Relaxed surfaces of Mo3Si (Pm-3n)

Miller indices refer to the conventional cell with roughly a = 4.9 Å. A slab's termination, or an adsorbate's site, needn't be the most stable one. Unless it was free, the lattice is the bulk crystal's, which may come from another functional.

A (100) slab (36 Mo and 12 Si atoms), relaxed in r2SCAN:
48
Lattice="6.9081 0 0 0 6.9081 0 0 0 29.2342" pbc="T T F"
Mo 1.727 1.727 7.503
Si 3.489 3.489 8.472
Si 6.873 6.873 8.472
Mo 4.292 0.912 8.665
Mo 6.07 2.542 8.665
Mo 0.912 4.292 8.665
Mo 2.542 6.07 8.665
Mo 5.181 5.181 9.519
Mo 1.727 1.727 9.761
Mo 6.072 0.878 10.976
Mo 4.29 2.576 10.976
Si 6.877 3.485 10.972
Mo 2.576 4.29 10.976
Mo 0.878 6.072 10.976
Si 3.485 6.877 10.972
Mo 5.181 5.181 12.068
Mo 1.727 1.727 12.227
Mo 4.317 0.858 13.408
Mo 6.046 2.596 13.408
Si 3.464 3.464 13.393
Mo 0.858 4.317 13.408
Mo 2.596 6.046 13.408
Si 6.898 6.898 13.393
Mo 1.727 1.727 14.642
Mo 5.181 5.181 14.592
Si 3.444 0.01 15.841
Mo 6.05 0.862 15.827
Mo 4.312 2.592 15.827
Si 0.01 3.444 15.841
Mo 2.592 4.312 15.827
Mo 0.862 6.05 15.827
Mo 5.181 5.181 17.007
Mo 1.727 1.727 17.166
Si 0.031 0.031 18.262
Mo 4.332 0.836 18.258
Mo 6.03 2.618 18.258
Si 3.423 3.423 18.262
Mo 0.836 4.332 18.258
Mo 2.618 6.03 18.258
Mo 5.181 5.181 19.473
Mo 1.727 1.727 19.716
Mo 5.996 0.838 20.569
Mo 4.366 2.616 20.569
Mo 2.616 4.366 20.569
Mo 0.838 5.996 20.569
Si 3.419 0.035 20.762
Si 0.035 3.419 20.762
Mo 5.181 5.181 21.731

A (100) slab (18 Mo and 6 Si atoms), relaxed in r2SCAN with the first 8 atoms held:
24
Lattice="4.8847 0 0 0 4.8847 0 0 0 28.0131" pbc="T T F"
Mo 0 2.442 12.175
Si 0 0 13.396
Mo 2.442 1.221 13.396
Mo 2.442 3.664 13.396
Mo 0 2.442 14.617
Mo 1.221 0 15.838
Mo 3.664 0 15.838
Si 2.442 2.442 15.838
Mo 0 2.442 7.426
Si 0 0 8.37
Mo 2.442 1.212 8.56
Mo 2.442 3.673 8.56
Mo 0 2.442 9.717
Mo 1.216 0 10.928
Mo 3.669 0 10.928
Si 2.442 2.442 10.947
Mo 0 2.442 17.155
Si 0 0 18.249
Mo 2.442 1.228 18.236
Mo 2.442 3.657 18.236
Mo 0 2.442 19.689
Mo 1.242 0 20.522
Mo 3.642 0 20.522
Si 2.442 2.442 20.649

A (110) slab (18 Mo and 6 Si atoms), relaxed in r2SCAN:
24
Lattice="4.8847 0 0 0 6.9081 0 0 0 24.9421" pbc="T T F"
Si 0 0.069 7.495
Mo 2.442 0.62 8.171
Mo 0 2.64 8.243
Mo 1.203 5.215 9.12
Mo 3.682 5.215 9.12
Mo 2.442 2.555 9.7
Mo 0 0.953 9.91
Si 2.442 0.026 10.768
Si 0 3.466 10.762
Mo 2.442 4.285 11.587
Mo 0 6.036 11.634
Mo 1.221 1.733 12.471
Mo 3.664 1.733 12.471
Mo 2.442 6.036 13.308
Mo 0 4.285 13.355
Si 0 0.026 14.174
Si 2.442 3.466 14.18
Mo 2.442 0.953 15.032
Mo 0 2.555 15.242
Mo 1.24 5.215 15.823
Mo 3.645 5.215 15.823
Mo 2.442 2.64 16.699
Mo 0 0.62 16.772
Si 2.442 0.069 17.447

A (211) slab (36 Mo and 12 Si atoms), relaxed in r2SCAN:
48
Lattice="6.9081 0 0 0 8.4606 0 0 0 25.548" pbc="T T F"
Mo 2.414 3.647 7.507
Mo 4.494 7.877 7.507
Mo 1.759 0.678 7.811
Si 6.807 2.785 7.831
Mo 5.149 4.908 7.811
Si 0.101 7.015 7.831
Mo 4.17 2.238 8.309
Mo 2.738 6.468 8.309
Mo 5.974 0.713 9.261
Mo 0.934 4.943 9.261
Si 3.437 0.013 9.796
Mo 1.68 2.061 9.759
Si 3.471 4.244 9.796
Mo 5.228 6.292 9.759
Mo 6.089 3.541 10.308
Mo 0.819 7.771 10.308
Mo 4.311 2.134 11.261
Mo 2.598 6.365 11.261
Si 6.891 1.402 11.765
Mo 1.73 3.517 11.793
Si 0.017 5.632 11.765
Mo 5.178 7.748 11.793
Mo 2.581 0.722 12.266
Mo 4.328 4.952 12.266
Mo 6.035 3.508 13.282
Mo 0.874 7.738 13.282
Mo 5.184 0.713 13.755
Si 3.437 2.829 13.783
Mo 1.724 4.943 13.755
Si 3.471 7.059 13.783
Mo 0.856 2.096 14.287
Mo 6.052 6.326 14.287
Mo 2.635 0.689 15.24
Mo 4.273 4.92 15.24
Mo 5.134 2.169 15.789
Si 6.891 4.217 15.752
Mo 1.774 6.399 15.789
Si 0.017 8.447 15.752
Mo 2.52 3.517 16.287
Mo 4.388 7.748 16.287
Mo 0.716 1.993 17.239
Mo 6.192 6.223 17.239
Si 3.353 1.445 17.717
Mo 5.214 3.552 17.737
Si 3.555 5.676 17.717
Mo 1.695 7.783 17.737
Mo 5.868 0.583 18.041
Mo 1.04 4.814 18.041

A (210) slab (60 Mo and 20 Si atoms), relaxed in r2SCAN:
80
Lattice="4.8847 0 0 0 21.8452 0 0 0 25.5026" pbc="T T F"
Si 0 21.804 7.537
Mo 0 4.582 8.025
Mo 0 15.452 8.027
Mo 2.442 0.462 8.321
Si 2.442 14.173 8.299
Si 2.442 3.275 8.35
Mo 2.442 5.891 8.397
Mo 2.442 16.832 8.438
Mo 1.21 8.702 8.541
Mo 3.675 8.702 8.541
Mo 2.442 11.38 8.457
Mo 1.204 19.711 8.547
Mo 3.681 19.711 8.547
Mo 0 2.296 8.871
Mo 0 13.257 8.926
Si 0 17.508 9.449
Si 0 6.578 9.493
Mo 0 10.94 9.876
Mo 0 0.056 10.101
Mo 2.442 1.617 10.485
Mo 2.442 12.566 10.506
Mo 1.222 4.365 10.589
Mo 3.663 4.365 10.589
Mo 2.442 7.057 10.56
Si 2.442 9.813 10.585
Mo 1.229 15.285 10.58
Mo 3.656 15.285 10.58
Mo 2.442 17.995 10.564
Si 2.442 20.767 10.619
Mo 0 8.789 11.123
Mo 0 19.693 11.151
Si 0 2.185 11.626
Si 0 13.072 11.614
Mo 0 6.568 12.214
Mo 0 17.484 12.216
Mo 2.442 2.735 12.731
Mo 1.229 10.916 12.714
Mo 3.656 10.916 12.714
Mo 2.442 13.649 12.738
Mo 1.229 0.007 12.789
Mo 3.656 0.007 12.789
Si 2.442 5.461 12.751
Mo 2.442 8.188 12.771
Si 2.442 16.384 12.751
Mo 2.442 19.119 12.765
Mo 0 4.355 13.289
Mo 0 15.284 13.287
Si 0 8.738 13.876
Si 0 19.696 13.889
Mo 0 2.134 14.379
Mo 0 13.075 14.352
Si 2.442 1.11 14.917
Mo 2.442 3.865 14.942
Mo 1.222 6.557 14.914
Mo 3.663 6.557 14.914
Si 2.442 12.001 14.883
Mo 2.442 14.773 14.938
Mo 1.229 17.483 14.923
Mo 3.656 17.483 14.923
Mo 2.442 9.306 15.017
Mo 2.442 20.202 14.996
Mo 0 10.867 15.402
Mo 0 21.828 15.627
Si 0 4.344 16.01
Si 0 15.26 16.054
Mo 0 8.627 16.632
Mo 0 19.511 16.577
Mo 1.21 2.22 16.961
Mo 3.675 2.22 16.961
Mo 1.204 13.057 16.956
Mo 3.681 13.057 16.956
Mo 2.442 21.388 17.046
Mo 2.442 5.032 17.106
Mo 2.442 15.936 17.065
Si 2.442 7.648 17.152
Mo 2.442 10.46 17.181
Si 2.442 18.595 17.204
Mo 0 6.34 17.478
Mo 0 17.315 17.475
Si 0 10.964 17.966

A (111) slab (48 Mo and 16 Si atoms), relaxed in r2SCAN:
64
Lattice="6.9081 0 0 0 11.9651 0 0 0 25.8608" pbc="T T F"
Mo 5.222 0.262 7.514
Mo 1.065 1.363 7.501
Mo 0.624 10.412 7.494
Si 3.487 2.108 8.053
Si 0.016 7.989 8.102
Mo 2.471 11.409 8.649
Mo 6.19 2.401 8.7
Mo 1.687 4.039 8.731
Mo 5.168 10.145 8.705
Mo 5.955 5.349 8.804
Mo 2.709 8.469 8.751
Si 3.421 5.995 9.451
Si 0.012 11.953 9.524
Mo 0.791 6.426 10.035
Mo 4.255 0.5 10.139
Mo 1.762 2.069 10.116
Mo 4.366 3.499 10.089
Mo 5.16 8.013 10.078
Mo 0.93 9.4 10.114
Si 0.015 3.992 10.813
Si 3.452 9.972 10.801
Mo 1.739 0.004 11.539
Mo 6.024 1.496 11.512
Mo 2.624 4.509 11.524
Mo 5.152 6.01 11.519
Mo 2.581 7.451 11.534
Mo 6.038 10.441 11.529
Si 3.46 2.021 12.228
Si 6.9 7.955 12.188
Mo 0.876 2.489 12.923
Mo 5.185 3.992 12.933
Mo 0.832 5.476 12.92
Mo 4.286 8.483 12.941
Mo 1.731 9.968 12.928
Mo 4.33 11.47 12.938
Si 0.006 11.939 13.633
Si 3.446 6.005 13.673
Mo 2.57 0.498 14.349
Mo 5.193 1.99 14.322
Mo 2.584 3.518 14.332
Mo 6.035 6.508 14.326
Mo 1.698 7.949 14.342
Mo 6.078 9.45 14.337
Si 3.469 9.967 15.047
Si 6.906 3.988 15.06
Mo 0.8 1.494 15.722
Mo 4.384 4.56 15.747
Mo 5.216 11.891 15.745
Mo 1.706 5.947 15.783
Mo 4.245 7.533 15.826
Mo 0.912 10.46 15.772
Si 3.466 2.006 16.337
Si 6.875 7.964 16.409
Mo 6.163 5.49 17.11
Mo 2.501 8.61 17.057
Mo 5.141 9.92 17.13
Mo 5.925 2.551 17.212
Mo 1.714 3.814 17.156
Mo 2.736 11.558 17.161
Si 3.47 5.971 17.759
Si 0.033 11.852 17.808
Mo 1.768 1.732 18.347
Mo 4.519 0.631 18.359
Mo 4.078 3.548 18.366

A (310) slab (84 Mo and 28 Si atoms), relaxed in r2SCAN:
112
Lattice="4.8847 0 0 0 30.8938 0 0 0 25.3928" pbc="T T F"
Mo 1.221 28.559 7.602
Mo 3.664 28.559 7.602
Mo 2.442 0.319 7.8
Mo 2.442 15.979 7.763
Mo 0 4.344 7.882
Mo 0 19.884 7.866
Si 2.442 3.047 7.981
Si 2.442 18.615 7.966
Si 0 10.684 8.238
Si 0 26.274 8.242
Mo 0 2.048 8.503
Mo 2.442 5.646 8.477
Mo 0 17.58 8.459
Mo 2.442 21.189 8.498
Mo 1.198 8.468 8.947
Mo 3.687 8.468 8.947
Mo 2.442 11.061 9.073
Mo 1.201 24.005 9.052
Mo 3.684 24.005 9.052
Mo 0 15.191 9.172
Mo 2.442 26.578 9.162
Mo 0 30.549 9.188
Si 2.442 13.861 9.381
Si 0 6.177 9.561
Si 0 21.698 9.596
Si 2.442 29.325 9.732
Mo 0 12.803 9.826
Mo 2.442 16.668 9.94
Mo 2.442 1.163 9.996
Mo 0 28.246 10.137
Mo 1.228 3.837 10.403
Mo 3.657 3.837 10.403
Mo 1.228 19.339 10.388
Mo 3.657 19.339 10.388
Mo 2.442 6.517 10.734
Mo 0 10.454 10.789
Mo 2.442 22.01 10.776
Mo 0 25.912 10.918
Si 2.442 9.269 11.127
Si 0 17.013 11.093
Si 0 1.515 11.154
Si 2.442 24.755 11.268
Mo 2.442 11.961 11.357
Mo 0 8.113 11.529
Mo 0 23.58 11.628
Mo 2.442 27.39 11.577
Mo 1.234 14.677 11.788
Mo 3.651 14.677 11.788
Mo 1.227 30.126 11.978
Mo 3.658 30.126 11.978
Mo 2.442 1.927 12.347
Mo 0 5.794 12.302
Mo 2.442 17.397 12.297
Mo 0 21.247 12.325
Si 0 12.376 12.562
Si 2.442 4.634 12.696
Si 2.442 20.081 12.696
Si 0 27.786 12.831
Mo 2.442 7.341 13.046
Mo 0 3.474 13.091
Mo 0 18.915 13.068
Mo 2.442 22.765 13.096
Mo 1.227 10.036 13.415
Mo 3.658 10.036 13.415
Mo 1.234 25.485 13.605
Mo 3.651 25.485 13.605
Mo 2.442 12.772 13.816
Mo 0 16.582 13.764
Mo 0 1.155 13.864
Mo 2.442 28.201 14.036
Si 2.442 15.407 14.125
Si 0 7.753 14.239
Si 2.442 -0.001 14.266
Si 0 23.149 14.3
Mo 0 14.25 14.475
Mo 2.442 18.152 14.617
Mo 0 29.708 14.604
Mo 2.442 2.751 14.659
Mo 1.228 5.432 14.99
Mo 3.657 5.432 14.99
Mo 1.228 20.823 15.005
Mo 3.657 20.823 15.005
Mo 0 11.916 15.256
Mo 2.442 8.105 15.397
Mo 2.442 23.494 15.453
Mo 0 27.359 15.567
Si 2.442 10.837 15.661
Si 0 3.091 15.832
Si 0 18.464 15.797
Si 2.442 26.301 16.012
Mo 0 9.613 16.205
Mo 2.442 13.584 16.231
Mo 0 24.971 16.221
Mo 1.201 16.157 16.341
Mo 3.684 16.157 16.341
Mo 2.442 29.101 16.319
Mo 1.198 0.8 16.446
Mo 3.687 0.8 16.446
Mo 2.442 3.622 16.916
Mo 0 7.221 16.89
Mo 2.442 18.973 16.895
Mo 0 22.582 16.934
Si 0 13.888 17.151
Si 0 29.478 17.155
Si 2.442 6.221 17.411
Si 2.442 21.547 17.426
Mo 0 4.924 17.511
Mo 0 20.278 17.527
Mo 2.442 8.95 17.592
Mo 2.442 24.183 17.63
Mo 1.221 11.603 17.79
Mo 3.664 11.603 17.79

A (321) slab (48 Mo and 16 Si atoms), relaxed in r2SCAN with the first 24 atoms held:
64
Lattice="8.4606 0 0 2.8202 10.5523 0 0 0 25.024" pbc="T T F"
Mo 7.756 4.711 10.88
Mo 6.345 7.349 10.88
Mo 2.115 1.131 11.207
Mo 3.525 6.407 11.207
Si 4.23 9.045 11.207
Si 8.461 9.045 11.207
Mo 7.756 0.188 11.533
Mo 6.345 2.826 11.533
Mo 4.935 0.942 12.186
Mo 3.525 3.58 12.186
Mo 0.705 2.638 12.512
Si 1.41 5.276 12.512
Si 5.64 5.276 12.512
Mo 2.115 7.914 12.512
Mo 7.756 6.972 12.838
Mo 6.345 9.61 12.838
Mo 4.935 7.726 13.491
Mo 3.525 10.364 13.491
Si 2.82 1.507 13.818
Si 7.051 1.507 13.818
Mo 7.756 4.146 13.818
Mo 9.166 9.422 13.818
Mo 4.935 3.203 14.144
Mo 3.525 5.841 14.144
Mo 7.877 1.731 7.528
Si 5.711 9.866 7.513
Mo 4.811 1.084 7.668
Mo 3.655 3.707 7.877
Mo 9.09 4.261 8.277
Mo 2.249 1.803 8.355
Mo 6.471 3.261 8.603
Si 2.775 6.082 8.623
Mo 7.763 8.571 8.64
Si 7.034 5.993 8.666
Mo 4.823 7.794 8.901
Mo 3.61 10.429 9.036
Mo 6.318 0.51 9.461
Mo 10.608 8.541 9.628
Mo 4.935 4.875 9.888
Mo 6.422 10.097 9.943
Si 4.255 2.241 9.958
Si 8.477 2.267 9.952
Mo 2.068 4.003 10.212
Mo 9.179 6.634 10.208
Mo 2.132 3.925 14.799
Mo 9.226 6.522 14.806
Mo 6.334 5.683 15.145
Si 2.804 8.278 15.074
Si 7.08 8.281 15.079
Mo 4.886 0.448 15.278
Mo 0.682 2.002 15.428
Mo 5.002 9.945 15.426
Mo 7.718 0.103 16.009
Mo 6.407 2.808 16.036
Mo 3.377 2.037 16.39
Si 8.511 4.458 16.376
Si 4.28 4.576 16.405
Mo 4.851 7.313 16.438
Mo 2.21 6.251 16.749
Mo 9.078 8.681 16.67
Mo 7.701 6.84 17.161
Mo 6.363 9.521 17.325
Si 1.477 0.643 17.538
Mo 3.301 8.794 17.542

A (221) slab (84 Mo and 28 Si atoms), relaxed in r2SCAN:
112
Lattice="10.9226 0 0 -4.369 13.1071 0 0 0 25.9777" pbc="T T F"
Mo -0.493 7.771 7.435
Mo 1.834 1.321 7.522
Si 2.064 8.05 7.521
Mo -1.263 5.106 7.929
Mo -3.427 11.626 7.948
Mo 1.073 10.48 8.125
Mo 9.973 0.724 8.169
Mo 3.202 4.045 8.178
Si 5.449 5.434 8.215
Mo 7.71 7.253 8.152
Si 3.23 11.979 8.238
Mo 0.934 5.793 8.594
Mo -1.241 12.256 8.596
Mo 0.608 2.84 8.849
Mo -1.574 9.379 8.844
Mo 3.871 9.357 8.874
Mo 6.034 2.834 8.964
Si 8.72 2.893 8.969
Si 6.554 9.434 8.982
Mo 3.216 6.541 9.359
Mo 0.999 13.085 9.363
Mo 3.329 2.054 9.596
Mo 5.457 11.916 9.647
Mo 7.633 5.373 9.668
Si 1.114 0.368 9.823
Si -1.104 6.94 9.831
Mo 1.068 8.644 9.774
Mo 7.58 0.716 10.109
Mo 5.405 7.281 10.152
Mo 4.976 4.332 10.542
Mo 2.782 10.849 10.516
Mo -0.549 4.33 10.564
Si 2.19 4.339 10.553
Mo -2.73 10.861 10.566
Si 0 10.93 10.557
Mo 9.81 1.459 10.955
Mo 7.623 8.013 10.99
Mo 5.467 10.03 11.346
Mo 3.289 0.225 11.352
Si 5.468 1.824 11.358
Mo 7.659 3.48 11.351
Mo 1.095 6.74 11.379
Si 3.276 8.369 11.35
Mo 1.086 2.195 11.755
Mo -1.099 8.743 11.786
Si 4.365 12.38 12.129
Mo -1.631 5.799 12.189
Mo 3.812 5.821 12.187
Si 6.552 5.829 12.169
Mo -3.827 12.357 12.169
Mo 1.641 12.372 12.169
Mo 3.283 2.898 12.573
Mo 1.091 9.462 12.6
Mo 7.639 1.646 12.977
Si -1.092 3.277 12.989
Mo 1.099 4.907 13
Mo 5.448 8.185 12.992
Si -3.277 9.83 12.989
Mo -1.078 11.476 12.986
Mo 5.455 3.656 13.404
Mo 3.278 10.198 13.378
Si 2.186 0.724 13.809
Mo 4.926 0.733 13.79
Mo 10.369 0.755 13.788
Si 0.004 7.281 13.849
Mo 2.728 7.289 13.809
Mo 8.196 7.304 13.809
Mo 7.652 4.359 14.223
Mo 5.468 10.918 14.192
Mo 1.079 3.074 14.627
Si 3.27 4.73 14.62
Mo 5.449 6.329 14.626
Mo -1.098 9.63 14.632
Si 1.093 11.292 14.627
Mo 3.274 12.921 14.599
Mo -1.072 5.094 15.023
Mo -3.254 11.648 14.988
Mo 3.762 2.222 15.436
Si 6.548 2.215 15.425
Mo 9.288 2.223 15.414
Si 4.369 8.731 15.421
Mo 7.099 8.799 15.412
Mo 1.587 8.812 15.462
Mo -1.036 12.38 15.826
Mo 1.158 5.837 15.869
Si 5.473 12.721 16.146
Si 7.624 6.186 16.155
Mo 3.301 11.016 16.203
Mo 1.106 1.181 16.31
Mo -1.088 7.744 16.33
Mo 5.409 4.499 16.382
Mo 5.522 0.013 16.618
Mo 3.37 6.576 16.615
Si 0.018 3.661 17.009
Mo 2.704 3.719 17.014
Si -2.185 10.226 16.996
Mo 8.13 3.714 17.129
Mo 0.498 10.304 17.103
Mo 5.943 10.282 17.134
Mo 7.804 0.761 17.384
Mo 5.61 7.404 17.382
Si 1.139 7.682 17.739
Si 3.289 1.12 17.763
Mo 5.536 2.509 17.799
Mo -1.235 5.829 17.809
Mo -3.341 12.408 17.826
Mo 3.296 9.181 17.853
Mo 10.001 1.448 18.049
Mo 7.796 8.034 18.029
Mo 6.904 5.232 18.456
Si 2.305 11.611 18.457
Mo 4.862 11.889 18.543
